Relaxed structures from a DFT study of these cases:
- an O vacancy with added H near the interface of amorphous Al2O3 on amorphous InGaZnO4
- an O vacancy near the interface of amorphous Al2O3 on amorphous InGaZnO4

They can include metastable forms and reference structures, such as a clean host or a free molecule. Learned potentials proposed many of the starting structures, and made any amorphous part.

A periodic cell (Al52Ga20HIn20O157Zn20, charge +1), relaxed in HSE06:
270
Lattice="11 0 0 0 11 0 0 0 25.6374" pbc="T T T"
O 0.726 10.117 0.036
In 2.578 3.825 0.389
O 7.632 9.244 0.36
H 8.688 6.129 0.594
O 5.753 7.106 0.637
Zn 3.492 0.536 0.681
Ga 5.615 5.204 1.008
In 3.695 7.542 1.033
Zn 6.909 10.882 1.005
O 5.77 3.099 1.051
O 1.577 7.832 1.137
O 3.782 5.353 1.198
In 0.316 6.236 1.275
O 10.998 1.108 1.541
Zn 10.804 3.025 1.473
O 9.078 6.304 1.461
In 9.234 8.654 1.52
O 8.882 3.54 1.627
O 3.373 9.846 1.613
O 2.977 2.2 1.69
Zn 1.456 9.739 1.788
O 0.819 4.442 2.254
O 5.679 0.292 2.44
O 8.552 10.709 2.471
Ga 5.737 2.131 2.555
Zn 8.217 5.191 2.841
O 6.286 5.406 2.796
Ga 10.231 0.303 2.974
O 4.285 7.678 3.082
O 0.403 9.893 3.439
Ga 2.788 2.067 3.497
O 0.833 6.752 3.525
In 4.191 9.901 3.531
Zn 8.866 2.753 3.646
O 7.129 2.095 3.744
Ga 10.545 8.137 3.828
O 4.555 2.72 3.877
Zn 4.865 4.729 3.981
Ga 1.23 4.895 4.005
Zn 2.71 7.176 4.123
O 2.87 0.405 4.207
In 7.263 10.958 4.212
O 9.264 4.49 4.325
In 5.955 7.344 4.339
O 10.094 1.438 4.426
O 1.611 3.05 4.463
O 3.086 5.276 4.539
O 5.937 9.405 4.499
O 7.823 6.945 5.032
Zn 1.521 10.235 5.035
O 2.852 8.832 5.071
Ga 5.607 2.49 5.532
O 6.093 4.279 5.518
O 8.68 10.119 5.51
O 10.566 8.187 5.641
Zn 0.08 3.022 5.74
O 0.783 5.006 5.886
O 6.507 0.976 5.952
In 8.189 5.071 5.972
O 4.976 6.864 6.147
In 2.715 4.124 6.399
In 9.73 0.57 6.48
O 4.05 2.39 6.588
In 8.604 8.279 6.567
Zn 0.219 6.662 6.682
O 0.78 10.802 6.748
In 3.782 8.341 6.894
O 9.642 2.616 6.982
Zn 2.664 1.003 7.114
O 1.424 2.631 7.242
O 4.084 10.434 7.268
Zn 5.581 5.452 7.41
O 9.351 6.375 7.357
O 1.671 7.775 7.599
In 6.318 10.864 7.669
O 7.385 4.475 7.787
O 7.018 8.867 7.816
O 3.938 4.545 8.017
Ga 0.788 9.389 7.963
O 8.395 0.452 8.142
In 8.045 2.586 8.49
O 6.034 1.928 8.643
Ga 4.359 2.763 8.566
O 10.097 9.102 8.658
In 0.226 3.067 8.898
Zn 8.523 5.55 9.007
O 4.144 8.367 8.994
O 3.282 1.213 9.108
Ga 3.838 10.265 9.165
O 5.886 6.153 9.292
O 1.942 9.82 9.384
O 10.932 1.127 9.583
O 9.394 3.813 9.611
Zn 2.244 7.636 9.576
In 6.241 8.183 9.641
O 5.641 10.425 9.772
O 1.693 3.935 10.036
In 9.331 10.934 9.969
Zn 1.637 0.556 10.192
O 8.316 7.077 10.225
Ga 9.97 7.928 10.154
O 4.512 3.461 10.379
Ga 4.686 5.321 10.392
O 0.482 6.96 10.391
Zn 6.094 1.276 10.551
O 8.054 1.504 10.587
O 3.208 6.466 10.777
Ga 2.873 3.046 11.218
O 9.744 9.398 11.315
In 1.233 5.382 11.606
In 9.153 2.833 11.732
O 2.179 1.448 11.762
O 5.883 8.512 11.943
O 3.37 9.378 11.893
O 5.442 5.955 12.041
Zn 7.539 6.272 11.965
Ga 4.219 7.544 12.005
O 10.918 3.73 12.157
O 5.254 1.238 12.258
O 8.12 4.522 12.416
Zn 4.983 10.352 12.433
O 2.857 4.298 12.524
O 10.15 1.159 12.844
Ga 0.973 1.301 13.137
Ga 9.794 8.921 13.103
O 8.293 7.75 13.203
O 0.548 8.26 13.438
Ga 2.276 9.12 13.369
Zn 4.368 4.921 13.46
O 3.272 7.348 13.539
Ga 5.944 2.05 13.717
O 0.618 5.582 13.672
O 7.798 2.198 13.815
Ga 6.687 8.435 13.763
Al 10.992 3.985 13.905
O 5.883 3.851 14.043
O 1.515 10.759 13.966
Al 7.769 4.065 14.084
O 6.248 10.183 14.08
O 1.029 2.646 14.365
O 9.492 9.923 14.588
Al 0.671 6.96 14.667
In 9.304 1.053 14.816
O 9.488 3.869 14.858
O 7.482 5.569 15.066
O 3.093 9.218 15.136
O 5.762 7.603 15.228
Al 3.661 7.499 15.346
O 5.332 1.444 15.394
O 4.153 5.689 15.378
O 10.217 7.211 15.605
Al 1.934 10.421 15.705
Al 6.197 10.922 15.681
O 1.992 6.745 15.767
O 3.081 3.389 15.885
Al 5.851 5.659 15.854
Al 9.837 8.947 16.031
Al 1.394 2.523 16.135
Al 2.503 5.042 16.14
Al 8.667 6.458 16.076
O 7.838 0.281 16.241
O 2.228 0.99 16.337
O 10.534 1.873 16.421
Al 4.604 2.738 16.448
O 0.712 4.252 16.448
O 8.215 8.217 16.383
O 0.449 9.644 16.418
Al 9.856 3.563 16.704
O 5.766 4.072 16.813
O 5.553 9.746 16.809
Al 6.528 8.202 16.929
O 8.097 2.768 17.233
O 8.94 5.116 17.223
O 3.993 7.672 17.288
O 6.67 6.372 17.384
Al 7.318 4.277 17.636
O 2.721 10.135 17.708
Al 7.932 1.122 17.791
Al 4.207 9.315 17.848
O 4.289 1.876 17.943
O 2.616 5.217 17.898
O 1.534 2.511 18.141
Al 0.979 9.541 18.13
Al 2.624 1.009 18.174
Al 2.782 6.881 18.337
Al 1.146 4.306 18.495
O 10.278 3.456 18.585
O 1.394 7.902 18.581
O 10.222 9.049 18.644
O 6.517 0.51 18.682
O 6.782 8.48 18.712
O 9.353 0.789 18.783
Al 10.912 1.777 18.764
O 0.877 0.165 18.898
O 0.11 5.699 18.935
Al 7.242 6.775 19.133
Al 9.471 5 19.304
Al 10.715 7.389 19.311
O 7.496 4.663 19.356
O 8.959 6.784 19.389
Al 5.101 1.434 19.465
O 4.603 9.323 19.627
Al 9.539 10.287 19.691
Al 6.433 9.934 19.792
O 3.379 0.785 19.914
O 3.544 6.745 19.926
O 1.914 4.242 20.27
O 6.011 6.359 20.341
O 5.95 2.764 20.43
O 0.473 1.875 20.544
O 8.041 10.143 20.525
Al 6.16 4.601 20.743
Al 4.912 7.735 20.705
Al 1.021 0.16 20.776
O 5.619 0.29 20.924
O 2.075 9.687 20.856
Al 3.005 5.444 20.973
O 0.141 7.413 21.029
Al 3.769 10.346 20.991
O 9.733 4.714 21.094
O 10.475 10.369 21.138
Al 1.382 3.031 21.431
O 6.274 8.722 21.442
O 4.431 4.564 21.604
Al 6.542 1.633 21.717
Al 1.701 8.113 21.767
Al 0.17 5.751 21.862
O 3.723 8.29 21.976
O 1.969 6.289 22.107
Al 7.686 9.481 22.11
O 8.227 2.136 22.21
Al 8.766 3.88 22.304
O 7.177 4.713 22.282
O 2.793 2.422 22.367
O 1.103 0.362 22.604
O 0.616 4.027 22.619
Al 4.207 3.335 22.849
O 3.911 10.875 22.808
Al 10.693 10.172 22.898
O 9.136 9.007 22.992
O 5.611 2.244 23.114
O 7.119 10.964 23.096
Al 2.558 0.909 23.287
O 0.797 8.755 23.266
O 10.322 6.046 23.396
O 5.221 6.462 23.58
Al 4.251 7.876 23.586
Al 8.423 1.13 23.706
Al 6.737 5.711 23.681
Al 5.403 10.732 23.753
Al 9.548 7.514 23.882
O 9.975 0.429 24.101
O 9.22 3.833 24.063
Al 0.001 4.277 24.224
O 7.815 7.047 24.238
O 5.506 9.041 24.217
O 4.119 3.425 24.615
O 2.956 8.063 24.727
O 2.232 1.075 24.957
Al 5.62 2.4 25.001
Al 1.184 8.516 25.018
O 7.52 1.845 25.076
O 0.296 2.749 25.223
O 6.806 4.697 25.169
Al 6.652 8.071 25.153
O 5.235 0.641 25.272
O 1.103 5.171 25.302
Al 0.428 0.89 25.36
O 10.395 7.845 25.416
Ga 8.188 3.495 25.589

A periodic cell (Al52Ga20HIn20O157Zn20, charge +2, net moment 1 μB), relaxed in HSE06:
270
Lattice="11 0 0 0 11 0 0 0 25.6374" pbc="T T T"
O 7.522 9.297 0.161
O 0.355 10.011 0.234
In 2.463 3.852 0.424
O 5.731 7.083 0.614
Zn 3.411 0.575 0.69
Zn 6.435 10.683 0.781
In 9.423 9.133 0.933
Ga 5.581 5.189 1.033
H 8.779 6.564 0.98
In 3.649 7.5 1.013
O 5.761 3.119 1.115
O 1.487 7.79 1.118
O 3.743 5.345 1.19
O 8.996 4.099 1.289
In 0.234 6.197 1.412
O 10.815 1.167 1.541
Zn 10.655 3.078 1.491
O 3.388 9.817 1.553
O 2.892 2.196 1.681
O 9.177 6.801 1.831
Zn 1.507 9.642 1.83
O 0.845 4.391 2.305
O 5.707 0.225 2.429
O 8.836 10.273 2.546
Ga 5.965 2.065 2.563
Zn 8.299 5.167 2.83
O 6.325 5.426 2.815
Ga 10.312 0.26 3.033
O 4.303 7.656 3.047
O 7.577 1.797 3.368
Ga 2.878 2.057 3.495
O 0.48 9.802 3.474
In 4.235 9.84 3.498
O 0.92 6.722 3.621
O 4.708 2.606 3.856
Zn 4.97 4.636 4.039
Ga 1.32 4.835 4.038
O 2.927 0.359 4.108
Ga 10.701 8.107 4.112
In 7.369 10.78 4.105
Zn 2.822 7.118 4.188
O 9.261 4.456 4.331
In 6.042 7.273 4.28
O 10.306 1.292 4.526
Zn 8.791 2.621 4.509
O 5.985 9.321 4.455
O 1.733 3.008 4.559
O 3.18 5.212 4.563
Zn 1.642 10.261 5.046
O 7.884 6.944 5.117
O 2.929 8.806 5.099
O 6.216 4.09 5.491
O 8.704 10.041 5.544
Ga 5.524 2.383 5.627
O 6.561 0.922 5.81
Zn 0.129 3.028 5.856
O 0.832 4.977 5.907
O 10.755 8.276 5.932
In 8.246 5.08 6.015
O 5.06 6.803 6.124
In 2.735 4.092 6.446
In 9.824 0.474 6.472
O 3.971 2.306 6.62
O 9.322 2.617 6.553
In 8.672 8.243 6.658
Zn 0.313 6.587 6.818
O 0.902 10.807 6.779
In 3.906 8.313 6.901
Zn 2.56 1.003 7.249
O 4.212 10.408 7.259
O 1.33 2.674 7.385
O 9.437 6.338 7.408
Zn 5.634 5.485 7.485
O 1.805 7.685 7.639
In 6.396 10.847 7.6
O 7.399 4.524 7.827
O 7.093 8.869 7.871
Ga 0.845 9.281 7.889
O 4.017 4.493 8.007
O 8.504 0.473 8.112
In 8.091 2.594 8.4
O 6.087 1.905 8.552
Ga 4.41 2.739 8.606
O 10.173 9.093 8.682
O 4.233 8.351 9.01
O 3.329 1.197 9.134
Zn 8.573 5.545 9.052
Ga 3.924 10.247 9.135
In 0.366 3.083 9.205
O 2.017 9.788 9.319
O 5.939 6.165 9.356
O 9.45 3.769 9.524
O 0.023 1.101 9.649
Zn 2.333 7.636 9.6
In 6.305 8.203 9.696
O 5.709 10.437 9.768
In 9.393 10.929 9.965
O 1.894 3.982 10.121
Ga 10.048 7.926 10.188
Zn 1.714 0.437 10.259
O 8.391 7.074 10.257
O 4.622 3.445 10.413
O 0.559 6.953 10.411
Zn 6.156 1.254 10.526
O 8.095 1.499 10.548
Ga 4.771 5.313 10.468
O 3.274 6.455 10.813
Ga 3.01 3.013 11.312
O 9.787 9.404 11.329
In 1.349 5.411 11.659
O 2.203 1.445 11.777
In 9.127 2.791 11.782
O 5.901 8.537 11.946
O 3.372 9.386 11.894
Zn 7.597 6.291 11.998
Ga 4.253 7.561 12.029
O 10.923 3.731 12.09
O 5.495 5.978 12.104
O 5.257 1.26 12.222
O 8.134 4.519 12.411
Zn 4.978 10.375 12.427
O 2.925 4.274 12.6
O 10.155 1.152 12.852
Ga 0.979 1.298 13.14
Ga 9.805 8.941 13.121
O 8.301 7.774 13.219
O 0.548 8.256 13.442
Ga 2.276 9.116 13.373
Zn 4.413 4.955 13.512
O 3.271 7.351 13.539
Ga 5.95 2.048 13.698
O 0.615 5.58 13.662
O 7.81 2.193 13.776
Ga 6.694 8.456 13.774
Al 10.974 3.984 13.853
O 5.903 3.84 14.049
O 1.508 10.753 13.958
Al 7.762 4.076 14.082
O 6.233 10.203 14.07
O 1.009 2.659 14.346
O 9.485 9.931 14.608
Al 0.649 6.957 14.671
In 9.296 1.051 14.828
O 9.482 3.876 14.833
O 7.47 5.585 15.06
O 3.097 9.231 15.132
O 5.755 7.624 15.23
O 5.314 1.459 15.37
O 4.151 5.711 15.394
Al 3.65 7.513 15.352
O 10.201 7.218 15.612
Al 1.931 10.428 15.701
Al 6.168 10.936 15.672
O 1.98 6.757 15.759
O 3.066 3.41 15.863
Al 5.846 5.689 15.869
Al 1.383 2.547 16.117
Al 2.487 5.057 16.137
Al 8.645 6.479 16.078
Al 9.829 8.955 16.058
O 7.806 0.295 16.23
O 2.208 1.009 16.311
O 10.523 1.887 16.422
Al 4.59 2.759 16.422
O 0.697 4.272 16.435
O 8.198 8.235 16.386
O 0.449 9.647 16.404
Al 9.849 3.586 16.682
O 5.748 4.091 16.805
O 5.531 9.763 16.806
Al 6.513 8.226 16.932
O 8.076 2.781 17.206
O 8.92 5.129 17.215
O 3.967 7.684 17.291
O 6.655 6.395 17.383
Al 7.299 4.282 17.625
O 2.697 10.157 17.688
Al 7.89 1.141 17.776
Al 4.178 9.329 17.834
O 4.263 1.893 17.911
O 2.597 5.23 17.895
Al 2.599 1.032 18.147
O 1.515 2.53 18.12
Al 0.961 9.557 18.115
Al 2.757 6.893 18.341
Al 1.125 4.319 18.484
O 10.257 3.475 18.553
O 1.374 7.925 18.59
O 10.181 9.056 18.59
O 6.476 0.532 18.674
Al 10.875 1.789 18.708
O 6.745 8.495 18.717
O 9.313 0.797 18.753
O 0.837 0.183 18.865
O 0.092 5.721 18.918
Al 7.21 6.787 19.134
O 7.459 4.677 19.342
Al 9.451 5.016 19.262
Al 10.685 7.407 19.294
Al 5.054 1.454 19.439
O 8.93 6.796 19.376
O 4.558 9.344 19.616
Al 9.478 10.287 19.645
Al 6.381 9.959 19.779
O 3.344 0.81 19.881
O 3.516 6.748 19.931
O 1.882 4.259 20.272
O 5.971 6.375 20.342
O 5.882 2.791 20.401
O 0.416 1.902 20.502
O 7.989 10.158 20.502
Al 0.94 0.187 20.739
Al 6.106 4.609 20.71
Al 4.87 7.758 20.7
O 2.007 9.729 20.833
O 5.569 0.312 20.919
O 9.733 4.699 21.04
Al 2.97 5.458 20.99
O 0.095 7.437 21.019
Al 3.703 10.373 20.963
O 10.411 10.359 21.093
Al 1.334 3.031 21.416
O 6.216 8.748 21.452
Al 6.481 1.67 21.689
O 4.383 4.574 21.656
Al 1.647 8.151 21.743
Al 0.157 5.745 21.817
O 3.652 8.343 21.945
O 1.931 6.332 22.099
Al 7.629 9.522 22.092
O 8.171 2.14 22.152
Al 8.732 3.879 22.218
O 7.141 4.716 22.224
O 2.712 2.39 22.386
O 0.979 0.409 22.56
O 0.634 4.057 22.616
O 3.818 10.897 22.781
Al 4.118 3.305 22.866
Al 10.62 10.187 22.853
O 9.078 9.006 22.962
O 5.542 2.238 23.103
O 7.072 10.995 23.091
Al 2.436 0.872 23.291
O 10.269 6.019 23.322
O 0.77 8.826 23.269
Al 6.623 5.705 23.593
O 5.192 6.611 23.578
Al 4.151 7.977 23.567
Al 8.359 1.189 23.691
Al 5.331 10.82 23.685
Al 9.445 7.452 23.764
O 9.228 3.781 23.942
O 9.89 0.422 24.126
Al 10.972 4.298 24.209
O 7.742 6.998 24.166
O 5.385 9.132 24.233
O 4.002 3.375 24.637
O 2.865 8.068 24.73
O 2.056 0.776 24.968
O 7.474 1.953 25.035
Al 5.609 2.51 25.012
O 6.582 4.601 25.013
Al 6.541 8.024 25.034
Al 1.086 8.441 25.005
O 5.154 0.708 25.243
O 0.342 2.761 25.233
O 10.318 7.76 25.28
Al 0.292 0.898 25.405
Ga 8.144 3.637 25.432
O 0.983 5.224 25.354

A periodic cell (Al52Ga20In20O158Zn20), relaxed in r2SCAN:
270
Lattice="11 0 0 0 11 0 0 0 25.6374" pbc="T T T"
O 7.636 9.541 0.032
O 0.422 9.989 0.254
In 2.531 3.907 0.439
Zn 6.824 0.123 0.652
Zn 3.515 0.539 0.671
O 5.831 7.128 0.669
O 5.779 3.121 1.019
Ga 5.703 5.169 0.989
In 9.456 9.183 0.995
In 3.674 7.489 1.064
O 3.866 5.36 1.181
O 1.514 7.758 1.173
O 9.162 4.092 1.303
In 0.142 6.188 1.268
O 3.46 9.769 1.499
O 0.083 1.161 1.633
O 3.021 2.19 1.612
Zn 10.831 3.051 1.553
O 8.242 7.42 1.773
Zn 1.58 9.632 1.872
O 1.017 4.47 2.2
O 5.825 0.32 2.26
O 9.608 7.266 2.369
Ga 5.936 2.131 2.527
O 8.966 10.502 2.515
O 6.513 5.21 2.736
O 4.561 7.686 3.022
Zn 8.202 3.911 3.056
Ga 10.485 0.323 3.162
O 7.573 2.109 3.327
In 4.566 9.874 3.308
Ga 2.958 2.073 3.428
In 6.745 7.356 3.355
O 0.665 9.84 3.567
O 0.656 6.652 3.673
O 4.73 2.676 3.837
O 3.21 0.341 4.015
Zn 5.129 4.692 4.028
Ga 1.514 4.927 3.957
In 7.594 0.003 4.12
Zn 9.733 6.328 4.145
O 6.394 9.289 4.086
O 1.784 3.039 4.419
O 9.486 4.407 4.426
O 3.306 5.189 4.511
O 10.4 1.349 4.637
Zn 3.806 7.038 4.648
Ga 0.854 8.232 4.591
O 8.049 6.818 5.005
O 2.622 8.601 5.13
Zn 1.929 10.575 5.122
Zn 10.9 3.119 5.447
O 6.238 4.081 5.537
Ga 5.518 2.372 5.6
O 8.805 10.101 5.602
O 6.439 0.831 5.725
O 0.883 5.008 5.839
In 8.258 4.747 6.132
O 10.801 8.18 6.082
O 4.913 6.867 6.242
In 2.675 4 6.399
In 9.852 0.632 6.558
O 3.963 2.249 6.599
In 8.618 8.239 6.612
O 0.915 10.742 6.764
O 9.482 2.818 6.944
Zn 0.256 6.418 7.006
O 1.263 2.578 7.165
In 3.724 8.243 7.157
Zn 2.485 0.989 7.3
O 4.07 10.347 7.323
O 9.347 6.246 7.432
Zn 5.555 5.488 7.472
In 6.298 10.812 7.578
O 1.719 7.571 7.801
O 6.987 8.824 7.83
Ga 0.702 9.182 7.816
O 7.243 4.478 7.944
O 3.935 4.473 7.992
O 8.354 0.47 8.088
O 5.98 1.841 8.546
In 7.985 2.571 8.543
Ga 4.346 2.725 8.564
O 10.031 9.043 8.67
In 0.142 3.128 8.833
Zn 8.427 5.544 9.1
O 3.228 1.205 9.168
O 4.119 8.378 9.235
O 5.812 6.181 9.348
O 1.852 9.776 9.325
Ga 3.803 10.269 9.257
O 10.816 1.145 9.48
O 9.335 3.827 9.68
In 6.258 8.212 9.714
Zn 2.164 7.724 9.781
O 5.621 10.44 9.848
In 9.245 10.887 9.928
O 1.674 3.882 10.01
Zn 1.466 0.478 10.139
Ga 9.925 7.91 10.196
O 8.248 7.088 10.29
O 4.524 3.408 10.383
Ga 4.646 5.283 10.419
Zn 6.03 1.278 10.537
O 0.424 6.939 10.488
O 7.976 1.496 10.582
O 3.136 6.393 10.838
Ga 2.849 2.942 11.166
O 9.725 9.399 11.34
In 1.236 5.317 11.61
O 2.082 1.366 11.698
In 9.117 2.825 11.707
O 3.323 9.352 11.856
Zn 7.484 6.258 12.002
Ga 4.184 7.509 12.01
O 5.845 8.49 12.002
O 5.397 5.921 12.085
O 10.889 3.709 12.178
O 5.156 1.234 12.25
O 8.079 4.512 12.433
Zn 4.97 10.331 12.358
O 2.833 4.158 12.526
O 10.085 1.127 12.821
Ga 0.91 1.278 13.095
Ga 9.765 8.914 13.116
O 8.272 7.723 13.252
Ga 2.243 9.113 13.345
O 0.518 8.244 13.445
Zn 4.309 4.856 13.453
O 3.214 7.343 13.541
Ga 5.889 2.023 13.699
O 0.663 5.536 13.724
O 7.745 2.174 13.82
Ga 6.662 8.437 13.776
Al 10.964 3.964 13.919
O 1.467 10.745 13.943
O 5.834 3.823 14.063
Al 7.718 4.036 14.088
O 6.235 10.194 14.068
O 0.956 2.586 14.369
O 9.463 9.911 14.611
Al 0.656 6.952 14.67
In 9.272 1.039 14.809
O 9.447 3.842 14.864
O 7.441 5.55 15.069
O 3.089 9.235 15.122
O 5.721 7.596 15.237
Al 3.633 7.508 15.336
O 5.287 1.431 15.391
O 4.105 5.687 15.357
O 10.201 7.201 15.616
Al 1.908 10.423 15.666
Al 6.165 10.919 15.669
Al 5.801 5.666 15.841
O 1.964 6.775 15.8
O 3.039 3.388 15.851
Al 8.644 6.454 16.046
Al 1.369 2.515 16.122
Al 2.462 5.047 16.113
Al 9.814 8.939 16.059
O 7.804 0.275 16.243
O 2.205 0.983 16.319
Al 4.568 2.742 16.417
O 0.676 4.25 16.421
O 8.18 8.203 16.38
O 0.441 9.637 16.397
O 10.505 1.858 16.474
Al 9.817 3.564 16.697
O 5.711 4.08 16.807
O 5.527 9.745 16.806
Al 6.495 8.197 16.929
O 8.047 2.78 17.225
O 8.907 5.127 17.218
O 3.972 7.671 17.288
O 6.619 6.367 17.391
Al 7.267 4.296 17.619
O 2.703 10.141 17.717
Al 7.882 1.13 17.781
Al 4.181 9.314 17.844
O 4.255 1.887 17.92
O 2.591 5.208 17.88
O 1.513 2.515 18.117
Al 0.962 9.545 18.105
Al 2.598 1.014 18.151
Al 2.745 6.878 18.314
Al 1.117 4.305 18.48
O 10.248 3.464 18.558
O 1.365 7.912 18.576
O 10.174 9.049 18.589
O 6.47 0.507 18.671
Al 10.864 1.77 18.691
O 6.755 8.488 18.713
O 9.297 0.789 18.776
O 0.833 0.166 18.861
O 0.085 5.715 18.897
Al 7.206 6.778 19.133
O 7.458 4.68 19.34
Al 9.444 5.008 19.258
Al 10.685 7.399 19.295
Al 5.064 1.451 19.442
O 8.927 6.794 19.392
O 4.567 9.327 19.63
Al 9.484 10.275 19.66
Al 6.391 9.943 19.787
O 3.336 0.809 19.895
O 3.494 6.754 19.917
O 1.871 4.24 20.252
O 5.965 6.372 20.34
O 5.925 2.772 20.387
O 0.418 1.882 20.495
O 7.999 10.134 20.52
Al 0.966 0.169 20.733
Al 6.117 4.601 20.71
Al 4.859 7.74 20.719
O 2.034 9.701 20.834
O 5.574 0.305 20.914
O 9.741 4.682 21.029
Al 2.958 5.447 20.958
O 0.113 7.428 21.018
Al 3.722 10.372 20.966
O 10.435 10.345 21.1
Al 1.346 3.007 21.404
O 6.22 8.732 21.469
O 4.38 4.548 21.56
Al 6.503 1.651 21.7
Al 0.141 5.735 21.832
Al 1.677 8.125 21.764
O 3.66 8.287 21.987
O 1.926 6.29 22.103
Al 7.651 9.485 22.114
O 8.201 2.121 22.156
Al 8.748 3.874 22.229
O 7.169 4.734 22.219
O 2.744 2.387 22.368
O 1.031 0.393 22.551
O 0.625 4.024 22.602
Al 4.134 3.349 22.834
O 3.862 10.873 22.774
Al 10.663 10.171 22.866
O 9.123 9.001 22.97
O 5.605 2.349 23.076
O 7.079 10.988 23.081
Al 2.489 0.866 23.287
O 10.201 5.998 23.306
O 0.805 8.803 23.294
O 5.085 6.396 23.531
Al 6.644 5.736 23.595
Al 4.178 7.846 23.6
Al 8.421 1.162 23.689
Al 5.353 10.697 23.708
Al 9.437 7.446 23.809
O 9.262 3.697 23.951
O 9.952 0.402 24.136
O 7.696 7.091 24.13
Al 0.009 4.198 24.215
O 5.421 9.017 24.234
O 4.01 3.415 24.598
O 2.887 8.006 24.75
Al 5.587 2.517 24.95
O 2.131 0.739 24.963
O 6.71 4.618 25.002
Al 1.129 8.42 25.042
O 7.547 1.87 25.1
O 5.18 0.724 25.154
O 0.388 2.713 25.242
Al 6.679 8.15 25.174
O 1.021 5.22 25.257
O 10.334 7.716 25.331
Al 0.392 0.863 25.455
Ga 8.219 3.61 25.48
